Relaxed crystal structures

ZnSnN2 (P-4m2), relaxed in r2SCAN+rVV10:
{"group": "P-4m2", "cell": {"a": 3.376, "c": 4.687}, "sites": [["Zn", "1a", 0, 0, 0], ["Sn", "1c", 0.5, 0.5, 0.5], ["N", "2g", 0, 0.5, 0.2443]]}

CdZn2Sn3N6 (C222), relaxed in r2SCAN+rVV10:
{"group": "C222", "cell": {"a": 4.82, "b": 14.42, "c": 4.84}, "sites": [["Cd", "2a", 0, 0, 0], ["Zn", "4g", 0, 0.3311, 0], ["Sn", "2c", 0.5, 0, 0.5], ["Sn", "4h", 0, 0.1699, 0.5], ["N", "8l", 0.2653, 0.0898, 0.262], ["N", "4k", 0.25, 0.25, 0.7581]]}

CdZn3Sn4N8 (P-4m2), relaxed in r2SCAN+rVV10:
{"group": "P-4m2", "cell": {"a": 6.797, "c": 4.797}, "sites": [["Cd", "1a", 0, 0, 0], ["Zn", "1b", 0.5, 0.5, 0], ["Zn", "2g", 0, 0.5, 0.9983], ["Sn", "4i", 0.2541, 0.2541, 0.5], ["N", "4j", 0.2667, 0, 0.7352], ["N", "4k", 0.2523, 0.5, 0.7592]]}

ZnInSnN3 (C222), relaxed in r2SCAN+rVV10:
{"group": "C222", "cell": {"a": 4.833, "b": 14.538, "c": 4.804}, "sites": [["In", "2a", 0, 0, 0], ["In", "2c", 0.5, 0, 0.5], ["Zn", "4g", 0, 0.3299, 0], ["Sn", "4h", 0, 0.1695, 0.5], ["N", "8l", 0.2519, 0.0897, 0.2473], ["N", "4k", 0.25, 0.25, 0.753]]}

CdZn3Sn4N8 (P1), relaxed in r2SCAN+rVV10:
{"group": "P1", "cell": {"a": 5.895, "b": 6.823, "c": 5.525, "alpha": 90, "beta": 89.98, "gamma": 89.87}, "sites": [["Cd", "1a", 0.083, 0.625, 0], ["Zn", "1a", 0.9155, 0.3723, 0.4994], ["Zn", "1a", 0.5824, 0.8793, 0.0004], ["Zn", "1a", 0.4161, 0.1258, 0.499], ["Sn", "1a", 0.0872, 0.1252, 0.0007], ["Sn", "1a", 0.9108, 0.8817, 0.5019], ["Sn", "1a", 0.5869, 0.3686, -0.0007], ["Sn", "1a", 0.421, 0.6261, 0.5005], ["N", "1a", 0.0835, 0.1265, 0.3765], ["N", "1a", 0.9055, 0.892, 0.8741], ["N", "1a", 0.5815, 0.3735, 0.3759], ["N", "1a", 0.4467, 0.6258, 0.8734], ["N", "1a", 0.0813, 0.6261, 0.4083], ["N", "1a", 0.9098, 0.3591, 0.8666], ["N", "1a", 0.5806, 0.8776, 0.3728], ["N", "1a", 0.4149, 0.1241, 0.8722]]}

CdZn3Sn4N8 (C2), relaxed in r2SCAN+rVV10:
{"group": "C2", "cell": {"a": 10.721, "b": 4.807, "c": 9.609, "beta": 116.58}, "sites": [["Cd", "2a", 0, 0, 0], ["Zn", "2b", 0, -0.0019, 0.5], ["Zn", "4c", -0.0001, 0.4994, 0.7448], ["Sn", "4c", 0.2532, 0.4999, 0.1297], ["Sn", "4c", 0.247, 0.4984, 0.6202], ["N", "4c", 0.1313, 0.274, 0.9316], ["N", "4c", 0.1307, 0.7321, 0.202], ["N", "4c", 0.1219, 0.748, 0.6835], ["N", "4c", 0.1215, 0.2438, 0.4354]]}

CdZn2Sn3N6 (P21), relaxed in r2SCAN+rVV10:
{"group": "P2_1", "cell": {"a": 5.937, "b": 5.551, "c": 10.21, "beta": 90.03}, "sites": [["Cd", "2a", 0.338, 0, 0.3324], ["Zn", "2a", 0.3352, 0.0014, 0.9959], ["Zn", "2a", 0.3263, 0.0006, 0.6721], ["Sn", "2a", 0.8317, 0.0023, 0.1624], ["Sn", "2a", 0.8337, 0.0031, 0.5007], ["Sn", "2a", 0.8315, 0.0024, 0.8369], ["N", "2a", 0.3421, 0.4079, 0.3317], ["N", "2a", 0.3419, 0.3736, 0.0004], ["N", "2a", 0.3085, 0.3671, 0.6681], ["N", "2a", 0.8377, 0.3764, 0.1652], ["N", "2a", 0.8417, 0.3732, 0.4865], ["N", "2a", 0.8424, 0.3742, 0.8484]]}

CdZn2Sn3N6 (Pna21), relaxed in r2SCAN+rVV10:
{"group": "Pna2_1", "cell": {"a": 5.916, "b": 20.557, "c": 5.545}, "sites": [["Cd", "4a", 0.0798, 0.8748, 0], ["Zn", "4a", 0.0867, 0.2113, 0.0024], ["Zn", "4a", 0.0829, 0.5386, 0.0017], ["Sn", "4a", 0.089, 0.0428, 0.0018], ["Sn", "4a", 0.0812, 0.3752, 0.0027], ["Sn", "4a", 0.0837, 0.7072, 0.0032], ["N", "4a", 0.0939, 0.0345, 0.373], ["N", "4a", 0.0558, 0.3779, 0.3747], ["N", "4a", 0.0813, 0.7079, 0.3778], ["N", "4a", 0.0955, 0.2153, 0.3696], ["N", "4a", 0.0829, 0.5424, 0.3727], ["N", "4a", 0.0806, 0.8724, 0.4092]]}

CdZn2Sn3N6 (C2), relaxed in r2SCAN+rVV10:
{"group": "C2", "cell": {"a": 10.774, "b": 4.834, "c": 14.476, "beta": 116.59}, "sites": [["Cd", "4c", 0.873, 0, 0.2089], ["Zn", "4c", 0.8779, -0.0007, 0.8754], ["Zn", "4c", 0.8743, -0.0001, 0.5403], ["Sn", "4c", 0.8765, 0.5, 0.0406], ["Sn", "4c", 0.8746, 0.5006, 0.7045], ["Sn", "4c", 0.8735, 0.4988, 0.3799], ["N", "2a", 0, 0.7535, 0], ["N", "2b", 0, 0.24, 0.5], ["N", "4c", 0.0087, 0.2686, 0.1657], ["N", "4c", 0.0054, 0.7348, 0.344], ["N", "4c", 0.7401, 0.2715, 0.254], ["N", "4c", 0.7409, 0.7266, 0.0757], ["N", "4c", 0.7511, 0.2509, 0.5808]]}
